Relaxed structures from a DFT study of NH3 adsorbed on Ir(111) precovered with 1.2 (MeCp) per nm²

They can include metastable forms and reference structures, such as a clean host or a free molecule. Learned potentials proposed many of the starting structures, and made any amorphous part.

A slab (C12H17Ir150N), relaxed in rev-vdW-DF2 with the first 100 atoms held:
180
Lattice="13.643 0 0 -6.8215 11.8152 0 0 0 27.5" pbc="T T F"
Ir 1.364 0.788 6
Ir 4.093 0.788 6
Ir 6.821 0.788 6
Ir 9.55 0.788 6
Ir 12.279 0.788 6
Ir 0 3.151 6
Ir 2.729 3.151 6
Ir 5.457 3.151 6
Ir 8.186 3.151 6
Ir 10.914 3.151 6
Ir -1.364 5.514 6
Ir 1.364 5.514 6
Ir 4.093 5.514 6
Ir 6.822 5.514 6
Ir 9.55 5.514 6
Ir -2.729 7.877 6
Ir 0 7.877 6
Ir 2.729 7.877 6
Ir 5.457 7.877 6
Ir 8.186 7.877 6
Ir -4.093 10.24 6
Ir -1.364 10.24 6
Ir 1.364 10.24 6
Ir 4.093 10.24 6
Ir 6.822 10.24 6
Ir 0 0 8.228
Ir 2.729 0 8.228
Ir 5.457 0 8.228
Ir 8.186 0 8.228
Ir 10.914 0 8.228
Ir -1.364 2.363 8.228
Ir 1.364 2.363 8.228
Ir 4.093 2.363 8.228
Ir 6.822 2.363 8.228
Ir 9.55 2.363 8.228
Ir -2.729 4.726 8.228
Ir 0 4.726 8.228
Ir 2.729 4.726 8.228
Ir 5.457 4.726 8.228
Ir 8.186 4.726 8.228
Ir -4.093 7.089 8.228
Ir -1.364 7.089 8.228
Ir 1.364 7.089 8.228
Ir 4.093 7.089 8.228
Ir 6.821 7.089 8.228
Ir -5.457 9.452 8.228
Ir -2.729 9.452 8.228
Ir 0 9.452 8.228
Ir 2.729 9.452 8.228
Ir 5.457 9.452 8.228
Ir 0 1.575 10.456
Ir 2.729 1.575 10.456
Ir 5.457 1.575 10.456
Ir 8.186 1.575 10.456
Ir 10.914 1.575 10.456
Ir -1.364 3.938 10.456
Ir 1.364 3.938 10.456
Ir 4.093 3.938 10.456
Ir 6.822 3.938 10.456
Ir 9.55 3.938 10.456
Ir -2.729 6.301 10.456
Ir 0 6.301 10.456
Ir 2.729 6.301 10.456
Ir 5.457 6.301 10.456
Ir 8.186 6.301 10.456
Ir -4.093 8.665 10.456
Ir -1.364 8.665 10.456
Ir 1.364 8.665 10.456
Ir 4.093 8.665 10.456
Ir 6.821 8.665 10.456
Ir -5.457 11.027 10.456
Ir -2.729 11.027 10.456
Ir 0 11.027 10.456
Ir 2.729 11.027 10.456
Ir 5.457 11.027 10.456
Ir 1.364 0.788 12.684
Ir 4.093 0.788 12.684
Ir 6.821 0.788 12.684
Ir 9.55 0.788 12.684
Ir 12.279 0.788 12.684
Ir 0 3.151 12.684
Ir 2.729 3.151 12.684
Ir 5.457 3.151 12.684
Ir 8.186 3.151 12.684
Ir 10.914 3.151 12.684
Ir -1.364 5.514 12.684
Ir 1.364 5.514 12.684
Ir 4.093 5.514 12.684
Ir 6.822 5.514 12.684
Ir 9.55 5.514 12.684
Ir -2.729 7.877 12.684
Ir 0 7.877 12.684
Ir 2.729 7.877 12.684
Ir 5.457 7.877 12.684
Ir 8.186 7.877 12.684
Ir -4.093 10.24 12.684
Ir -1.364 10.24 12.684
Ir 1.364 10.24 12.684
Ir 4.093 10.24 12.684
Ir 6.822 10.24 12.684
Ir 2.73 0.006 14.912
Ir 13.639 0 14.898
Ir -1.367 2.381 14.908
Ir 1.366 2.358 14.912
Ir 4.088 2.356 14.909
Ir 6.83 2.363 14.887
Ir 9.557 2.375 14.912
Ir -2.727 4.722 14.917
Ir -0.015 4.714 14.915
Ir 2.727 4.729 14.9
Ir 5.459 4.727 14.892
Ir 8.202 4.713 14.92
Ir -4.083 7.078 14.907
Ir -1.362 7.081 14.905
Ir 1.364 7.101 14.913
Ir 4.091 7.105 14.907
Ir 6.823 7.087 14.896
Ir -5.456 9.449 14.89
Ir -2.726 9.446 14.89
Ir 0.017 9.437 14.918
Ir 2.728 9.447 14.916
Ir 5.443 9.439 14.913
Ir -1.36 11.812 14.898
Ir 1.376 11.807 14.908
Ir 4.086 11.811 14.911
Ir 10.92 1.549 17.054
Ir 0.007 1.558 17.071
Ir 5.473 1.572 17.076
Ir 8.161 1.573 17.072
Ir 1.379 3.941 17.074
Ir 6.796 3.926 17.079
Ir 4.1 3.951 17.081
Ir -2.73 6.335 17.149
Ir 0.013 6.304 17.058
Ir 2.735 6.258 17.053
Ir 5.474 6.288 17.07
Ir 8.154 6.321 17.058
Ir -4.097 8.68 17.079
Ir -1.385 8.672 17.074
Ir 6.841 8.655 17.076
Ir -5.464 11.013 17.081
Ir -2.723 11.014 17.074
Ir -0.035 11.049 17.064
Ir 5.493 11.046 17.062
Ir 2.733 1.571 17.156
Ir 2.728 11.054 17.157
Ir -1.339 3.933 17.279
Ir 9.516 3.937 17.265
Ir 1.337 8.662 17.267
Ir 4.123 8.66 17.265
C -2.725 5.782 19.212
C 2.732 10.476 19.215
N 2.762 1.557 19.309
C -2.006 3.478 19.315
C 10.147 3.495 19.311
C -1.551 4.842 19.265
C 9.725 4.868 19.255
C 1.99 8.181 19.306
C 3.479 8.182 19.305
C 1.548 9.549 19.26
C 3.917 9.551 19.259
H 3.679 1.226 19.628
H 2.03 0.928 19.654
H 2.6 2.508 19.657
H -0.597 5.174 19.679
H 8.771 5.221 19.653
H 1.419 7.363 19.747
H 4.055 7.364 19.738
H 0.595 9.89 19.669
H 4.872 9.892 19.666
H -1.444 2.656 19.76
H 9.562 2.693 19.759
H 8.669 0.44 20.075
H 10.453 0.425 20.087
H -3.599 7.577 20.055
H -1.824 7.564 20.053
C -2.717 6.935 20.195
C 2.733 11.617 20.214
H -2.718 6.555 21.235
H 2.724 11.224 21.249

A slab (C12H17Ir150N), relaxed in rev-vdW-DF2 with the first 100 atoms held:
180
Lattice="13.643 0 0 -6.8215 11.8152 0 0 0 27.5" pbc="T T F"
Ir 1.364 0.788 6
Ir 4.093 0.788 6
Ir 6.821 0.788 6
Ir 9.55 0.788 6
Ir 12.279 0.788 6
Ir 0 3.151 6
Ir 2.729 3.151 6
Ir 5.457 3.151 6
Ir 8.186 3.151 6
Ir 10.914 3.151 6
Ir -1.364 5.514 6
Ir 1.364 5.514 6
Ir 4.093 5.514 6
Ir 6.822 5.514 6
Ir 9.55 5.514 6
Ir -2.729 7.877 6
Ir 0 7.877 6
Ir 2.729 7.877 6
Ir 5.457 7.877 6
Ir 8.186 7.877 6
Ir -4.093 10.24 6
Ir -1.364 10.24 6
Ir 1.364 10.24 6
Ir 4.093 10.24 6
Ir 6.822 10.24 6
Ir 0 0 8.228
Ir 2.729 0 8.228
Ir 5.457 0 8.228
Ir 8.186 0 8.228
Ir 10.914 0 8.228
Ir -1.364 2.363 8.228
Ir 1.364 2.363 8.228
Ir 4.093 2.363 8.228
Ir 6.822 2.363 8.228
Ir 9.55 2.363 8.228
Ir -2.729 4.726 8.228
Ir 0 4.726 8.228
Ir 2.729 4.726 8.228
Ir 5.457 4.726 8.228
Ir 8.186 4.726 8.228
Ir -4.093 7.089 8.228
Ir -1.364 7.089 8.228
Ir 1.364 7.089 8.228
Ir 4.093 7.089 8.228
Ir 6.821 7.089 8.228
Ir -5.457 9.452 8.228
Ir -2.729 9.452 8.228
Ir 0 9.452 8.228
Ir 2.729 9.452 8.228
Ir 5.457 9.452 8.228
Ir 0 1.575 10.456
Ir 2.729 1.575 10.456
Ir 5.457 1.575 10.456
Ir 8.186 1.575 10.456
Ir 10.914 1.575 10.456
Ir -1.364 3.938 10.456
Ir 1.364 3.938 10.456
Ir 4.093 3.938 10.456
Ir 6.822 3.938 10.456
Ir 9.55 3.938 10.456
Ir -2.729 6.301 10.456
Ir 0 6.301 10.456
Ir 2.729 6.301 10.456
Ir 5.457 6.301 10.456
Ir 8.186 6.301 10.456
Ir -4.093 8.665 10.456
Ir -1.364 8.665 10.456
Ir 1.364 8.665 10.456
Ir 4.093 8.665 10.456
Ir 6.821 8.665 10.456
Ir -5.457 11.027 10.456
Ir -2.729 11.027 10.456
Ir 0 11.027 10.456
Ir 2.729 11.027 10.456
Ir 5.457 11.027 10.456
Ir 1.364 0.788 12.684
Ir 4.093 0.788 12.684
Ir 6.821 0.788 12.684
Ir 9.55 0.788 12.684
Ir 12.279 0.788 12.684
Ir 0 3.151 12.684
Ir 2.729 3.151 12.684
Ir 5.457 3.151 12.684
Ir 8.186 3.151 12.684
Ir 10.914 3.151 12.684
Ir -1.364 5.514 12.684
Ir 1.364 5.514 12.684
Ir 4.093 5.514 12.684
Ir 6.822 5.514 12.684
Ir 9.55 5.514 12.684
Ir -2.729 7.877 12.684
Ir 0 7.877 12.684
Ir 2.729 7.877 12.684
Ir 5.457 7.877 12.684
Ir 8.186 7.877 12.684
Ir -4.093 10.24 12.684
Ir -1.364 10.24 12.684
Ir 1.364 10.24 12.684
Ir 4.093 10.24 12.684
Ir 6.822 10.24 12.684
Ir 0.001 0 14.897
Ir 2.731 0.017 14.914
Ir 5.457 0.007 14.907
Ir -1.362 2.36 14.89
Ir 1.389 2.356 14.908
Ir 4.093 2.366 14.916
Ir 6.812 2.36 14.908
Ir 9.55 2.357 14.885
Ir -2.728 4.735 14.909
Ir 0.005 4.727 14.899
Ir 2.743 4.719 14.911
Ir 5.439 4.719 14.923
Ir 8.183 4.725 14.896
Ir -4.085 7.087 14.914
Ir -1.365 7.088 14.909
Ir 1.371 7.097 14.902
Ir 4.097 7.101 14.92
Ir 6.817 7.091 14.889
Ir 5.438 9.444 14.912
Ir -2.725 9.456 14.899
Ir 0.011 9.452 14.901
Ir 2.731 9.453 14.919
Ir 8.183 9.453 14.891
Ir 1.379 11.809 14.919
Ir 4.077 11.801 14.914
Ir 5.491 11.046 17.05
Ir -0.019 1.569 17.063
Ir 5.484 1.565 17.138
Ir 8.2 1.596 17.074
Ir 10.918 1.607 17.073
Ir -1.355 3.927 17.077
Ir 9.543 3.927 17.077
Ir 1.329 3.957 17.051
Ir 6.862 3.96 17.067
Ir 0.003 6.29 17.077
Ir 2.725 6.285 17.053
Ir 5.483 6.315 17.079
Ir 8.177 6.304 17.075
Ir 1.336 8.645 17.146
Ir -4.102 8.676 17.08
Ir -1.37 8.677 17.075
Ir 6.844 8.655 17.076
Ir -5.474 11.012 17.08
Ir -2.731 10.988 17.064
Ir -0.021 11.035 17.056
Ir -2.731 6.301 17.152
Ir 2.703 1.554 17.291
Ir 4.097 3.956 17.279
Ir 4.114 8.655 17.279
Ir 2.727 11.064 17.296
C 5.009 1.857 19.185
C 1.84 8.922 19.19
C 3.644 1.261 19.274
C 4.787 3.334 19.27
C 3.375 3.602 19.323
N -2.737 6.295 19.305
C 3.226 8.365 19.272
C 4.175 9.443 19.322
C 2.022 10.402 19.28
C 2.643 2.295 19.365
C 3.421 10.737 19.367
H -1.904 5.803 19.642
H 10.062 5.816 19.636
H -2.733 7.263 19.645
H 3.487 0.255 19.669
H 5.55 4.005 19.669
H 3.422 7.368 19.672
H 1.237 11.046 19.685
H 5.796 1.423 19.814
H 2.937 4.497 19.77
H 1.071 8.466 19.825
H 5.171 9.363 19.763
H 11.794 0.353 19.862
H 0.617 2.887 19.861
H 10.135 0.966 20.06
H 0.953 1.151 20.067
C 10.774 0.079 20.17
C 1.38 2.158 20.172
H 1.612 2.331 21.24
H 3.98 11.609 21.239

A slab (C12H17Ir150N), relaxed in rev-vdW-DF2 with the first 100 atoms held:
180
Lattice="13.643 0 0 -6.8215 11.8152 0 0 0 27.5" pbc="T T F"
Ir 1.364 0.788 6
Ir 4.093 0.788 6
Ir 6.821 0.788 6
Ir 9.55 0.788 6
Ir 12.279 0.788 6
Ir 0 3.151 6
Ir 2.729 3.151 6
Ir 5.457 3.151 6
Ir 8.186 3.151 6
Ir 10.914 3.151 6
Ir -1.364 5.514 6
Ir 1.364 5.514 6
Ir 4.093 5.514 6
Ir 6.822 5.514 6
Ir 9.55 5.514 6
Ir -2.729 7.877 6
Ir 0 7.877 6
Ir 2.729 7.877 6
Ir 5.457 7.877 6
Ir 8.186 7.877 6
Ir -4.093 10.24 6
Ir -1.364 10.24 6
Ir 1.364 10.24 6
Ir 4.093 10.24 6
Ir 6.822 10.24 6
Ir 0 0 8.228
Ir 2.729 0 8.228
Ir 5.457 0 8.228
Ir 8.186 0 8.228
Ir 10.914 0 8.228
Ir -1.364 2.363 8.228
Ir 1.364 2.363 8.228
Ir 4.093 2.363 8.228
Ir 6.822 2.363 8.228
Ir 9.55 2.363 8.228
Ir -2.729 4.726 8.228
Ir 0 4.726 8.228
Ir 2.729 4.726 8.228
Ir 5.457 4.726 8.228
Ir 8.186 4.726 8.228
Ir -4.093 7.089 8.228
Ir -1.364 7.089 8.228
Ir 1.364 7.089 8.228
Ir 4.093 7.089 8.228
Ir 6.821 7.089 8.228
Ir -5.457 9.452 8.228
Ir -2.729 9.452 8.228
Ir 0 9.452 8.228
Ir 2.729 9.452 8.228
Ir 5.457 9.452 8.228
Ir 0 1.575 10.456
Ir 2.729 1.575 10.456
Ir 5.457 1.575 10.456
Ir 8.186 1.575 10.456
Ir 10.914 1.575 10.456
Ir -1.364 3.938 10.456
Ir 1.364 3.938 10.456
Ir 4.093 3.938 10.456
Ir 6.822 3.938 10.456
Ir 9.55 3.938 10.456
Ir -2.729 6.301 10.456
Ir 0 6.301 10.456
Ir 2.729 6.301 10.456
Ir 5.457 6.301 10.456
Ir 8.186 6.301 10.456
Ir -4.093 8.665 10.456
Ir -1.364 8.665 10.456
Ir 1.364 8.665 10.456
Ir 4.093 8.665 10.456
Ir 6.821 8.665 10.456
Ir -5.457 11.027 10.456
Ir -2.729 11.027 10.456
Ir 0 11.027 10.456
Ir 2.729 11.027 10.456
Ir 5.457 11.027 10.456
Ir 1.364 0.788 12.684
Ir 4.093 0.788 12.684
Ir 6.821 0.788 12.684
Ir 9.55 0.788 12.684
Ir 12.279 0.788 12.684
Ir 0 3.151 12.684
Ir 2.729 3.151 12.684
Ir 5.457 3.151 12.684
Ir 8.186 3.151 12.684
Ir 10.914 3.151 12.684
Ir -1.364 5.514 12.684
Ir 1.364 5.514 12.684
Ir 4.093 5.514 12.684
Ir 6.822 5.514 12.684
Ir 9.55 5.514 12.684
Ir -2.729 7.877 12.684
Ir 0 7.877 12.684
Ir 2.729 7.877 12.684
Ir 5.457 7.877 12.684
Ir 8.186 7.877 12.684
Ir -4.093 10.24 12.684
Ir -1.364 10.24 12.684
Ir 1.364 10.24 12.684
Ir 4.093 10.24 12.684
Ir 6.822 10.24 12.684
Ir 2.726 -0.001 14.894
Ir 5.457 0.002 14.889
Ir 13.641 0 14.893
Ir -1.364 2.378 14.914
Ir 1.36 2.376 14.908
Ir 4.091 2.367 14.894
Ir 6.819 2.369 14.893
Ir 9.555 2.365 14.89
Ir -2.713 4.721 14.912
Ir -0.002 4.728 14.916
Ir 2.723 4.728 14.907
Ir 5.453 4.747 14.918
Ir 8.186 4.738 14.909
Ir -1.35 7.078 14.911
Ir 1.353 7.082 14.914
Ir 4.103 7.082 14.911
Ir 6.817 7.09 14.916
Ir 9.543 7.084 14.91
Ir -2.732 9.446 14.898
Ir 0.003 9.446 14.888
Ir 5.468 9.443 14.909
Ir 8.169 9.444 14.913
Ir 2.733 9.456 14.919
Ir 1.372 11.811 14.911
Ir 4.088 11.808 14.918
Ir -2.749 6.321 17.048
Ir 0.002 1.537 17.06
Ir 2.74 1.566 17.078
Ir 5.455 1.567 17.078
Ir 8.175 1.592 17.074
Ir 10.899 1.576 17.08
Ir 4.087 3.914 17.075
Ir 6.821 3.895 17.064
Ir 9.536 3.916 17.07
Ir 2.739 6.31 17.056
Ir -4.058 8.687 17.06
Ir -1.365 8.694 17.074
Ir 1.35 8.678 17.076
Ir 4.07 8.677 17.051
Ir -2.724 11.034 17.082
Ir -0.023 11.027 17.073
Ir 5.471 11.044 17.073
Ir -5.451 11.052 17.081
Ir 1.392 3.922 17.152
Ir 8.214 6.283 17.156
Ir 2.717 11.034 17.163
Ir -1.382 3.915 17.27
Ir 0.005 6.329 17.276
Ir 5.437 6.277 17.272
Ir 6.832 8.693 17.269
C 0.914 4.208 19.213
C 7.717 6.564 19.211
C -0.474 3.635 19.258
C -1.451 4.689 19.311
C 0.69 5.695 19.261
C -0.719 5.987 19.312
C 6.32 6.007 19.257
C 5.36 7.078 19.31
C 7.516 8.053 19.257
C 6.114 8.364 19.309
N 2.681 11.063 19.316
H 1.887 11.634 19.625
H -0.644 2.633 19.658
H 6.136 5.012 19.668
H 1.456 6.355 19.673
H 8.293 8.704 19.663
H 2.571 10.107 19.669
H 3.553 11.471 19.665
H -2.438 4.587 19.76
H -1.144 6.888 19.756
H 4.37 6.994 19.758
H 5.709 9.271 19.76
H 2.031 2.554 20.06
H 2.91 4.095 20.051
H 8.811 4.903 20.066
H 9.692 6.456 20.086
C 1.918 3.639 20.196
C 8.703 5.989 20.209
H 1.589 3.833 21.235
H 8.357 6.174 21.244

A slab (C12H17Ir150N), relaxed in rev-vdW-DF2 with the first 100 atoms held:
180
Lattice="13.643 0 0 -6.8215 11.8152 0 0 0 27.5" pbc="T T F"
Ir 1.364 0.788 6
Ir 4.093 0.788 6
Ir 6.821 0.788 6
Ir 9.55 0.788 6
Ir 12.279 0.788 6
Ir 0 3.151 6
Ir 2.729 3.151 6
Ir 5.457 3.151 6
Ir 8.186 3.151 6
Ir 10.914 3.151 6
Ir -1.364 5.514 6
Ir 1.364 5.514 6
Ir 4.093 5.514 6
Ir 6.822 5.514 6
Ir 9.55 5.514 6
Ir -2.729 7.877 6
Ir 0 7.877 6
Ir 2.729 7.877 6
Ir 5.457 7.877 6
Ir 8.186 7.877 6
Ir -4.093 10.24 6
Ir -1.364 10.24 6
Ir 1.364 10.24 6
Ir 4.093 10.24 6
Ir 6.822 10.24 6
Ir 0 0 8.228
Ir 2.729 0 8.228
Ir 5.457 0 8.228
Ir 8.186 0 8.228
Ir 10.914 0 8.228
Ir -1.364 2.363 8.228
Ir 1.364 2.363 8.228
Ir 4.093 2.363 8.228
Ir 6.822 2.363 8.228
Ir 9.55 2.363 8.228
Ir -2.729 4.726 8.228
Ir 0 4.726 8.228
Ir 2.729 4.726 8.228
Ir 5.457 4.726 8.228
Ir 8.186 4.726 8.228
Ir -4.093 7.089 8.228
Ir -1.364 7.089 8.228
Ir 1.364 7.089 8.228
Ir 4.093 7.089 8.228
Ir 6.821 7.089 8.228
Ir -5.457 9.452 8.228
Ir -2.729 9.452 8.228
Ir 0 9.452 8.228
Ir 2.729 9.452 8.228
Ir 5.457 9.452 8.228
Ir 0 1.575 10.456
Ir 2.729 1.575 10.456
Ir 5.457 1.575 10.456
Ir 8.186 1.575 10.456
Ir 10.914 1.575 10.456
Ir -1.364 3.938 10.456
Ir 1.364 3.938 10.456
Ir 4.093 3.938 10.456
Ir 6.822 3.938 10.456
Ir 9.55 3.938 10.456
Ir -2.729 6.301 10.456
Ir 0 6.301 10.456
Ir 2.729 6.301 10.456
Ir 5.457 6.301 10.456
Ir 8.186 6.301 10.456
Ir -4.093 8.665 10.456
Ir -1.364 8.665 10.456
Ir 1.364 8.665 10.456
Ir 4.093 8.665 10.456
Ir 6.821 8.665 10.456
Ir -5.457 11.027 10.456
Ir -2.729 11.027 10.456
Ir 0 11.027 10.456
Ir 2.729 11.027 10.456
Ir 5.457 11.027 10.456
Ir 1.364 0.788 12.684
Ir 4.093 0.788 12.684
Ir 6.821 0.788 12.684
Ir 9.55 0.788 12.684
Ir 12.279 0.788 12.684
Ir 0 3.151 12.684
Ir 2.729 3.151 12.684
Ir 5.457 3.151 12.684
Ir 8.186 3.151 12.684
Ir 10.914 3.151 12.684
Ir -1.364 5.514 12.684
Ir 1.364 5.514 12.684
Ir 4.093 5.514 12.684
Ir 6.822 5.514 12.684
Ir 9.55 5.514 12.684
Ir -2.729 7.877 12.684
Ir 0 7.877 12.684
Ir 2.729 7.877 12.684
Ir 5.457 7.877 12.684
Ir 8.186 7.877 12.684
Ir -4.093 10.24 12.684
Ir -1.364 10.24 12.684
Ir 1.364 10.24 12.684
Ir 4.093 10.24 12.684
Ir 6.822 10.24 12.684
Ir 0.001 0.006 14.91
Ir 2.733 0 14.901
Ir -1.357 2.358 14.91
Ir 1.363 2.361 14.908
Ir 4.097 2.378 14.905
Ir 6.819 2.374 14.908
Ir 9.545 2.365 14.885
Ir -2.731 4.728 14.891
Ir 0.001 4.728 14.895
Ir 2.742 4.715 14.915
Ir 5.457 4.723 14.922
Ir 8.165 4.711 14.923
Ir -4.091 7.09 14.894
Ir -1.363 7.112 14.916
Ir 1.365 7.098 14.907
Ir 4.096 7.082 14.906
Ir 6.815 7.079 14.908
Ir -2.712 9.444 14.903
Ir 2.718 9.447 14.909
Ir 5.456 9.446 14.89
Ir 8.186 9.448 14.893
Ir -0.002 9.456 14.919
Ir -1.352 11.811 14.915
Ir 1.348 11.81 14.919
Ir 4.09 11.812 14.899
Ir 5.454 1.565 17.045
Ir 2.719 1.555 17.071
Ir 8.213 1.593 17.072
Ir 10.903 1.576 17.074
Ir -1.373 3.948 17.079
Ir 1.346 3.942 17.074
Ir 9.573 3.929 17.079
Ir -2.744 6.287 17.076
Ir -0.004 6.265 17.056
Ir 2.707 6.315 17.055
Ir 8.216 6.324 17.056
Ir -4.111 8.657 17.072
Ir 4.104 8.672 17.076
Ir 6.825 8.682 17.085
Ir -5.451 11.012 17.078
Ir -2.767 11.041 17.05
Ir 2.767 11.048 17.065
Ir 5.448 11.012 17.076
Ir -0.006 1.572 17.154
Ir 5.464 6.333 17.157
Ir 1.383 8.644 17.164
Ir 4.061 3.934 17.264
Ir 6.857 3.948 17.306
Ir -1.382 8.637 17.298
Ir 0.014 11.057 17.255
C 5.446 5.723 19.202
C 0.852 8.969 19.203
N -0.026 1.552 19.308
C 6.165 3.444 19.325
C 4.677 3.454 19.304
C 4.25 4.827 19.263
C 6.634 4.807 19.333
C -0.541 8.41 19.33
C -1.477 9.506 19.316
C 0.687 10.454 19.259
C -0.713 10.783 19.296
H 0.712 0.925 19.646
H 12.704 1.213 19.628
H 1.475 11.101 19.648
H 0.133 2.503 19.656
H 4.093 2.639 19.735
H 3.293 5.178 19.654
H 8.227 6.228 19.718
H -0.133 6.318 19.725
H -1.122 11.698 19.728
H 6.726 2.621 19.774
H 5.441 6.614 19.843
H 1.621 8.526 19.85
H -2.474 9.445 19.756
H 8.669 4.529 20.023
H -1.818 6.805 20.027
C 7.85 5.259 20.091
C -0.773 7.138 20.096
H 7.575 5.395 21.154
H -0.52 7.311 21.159
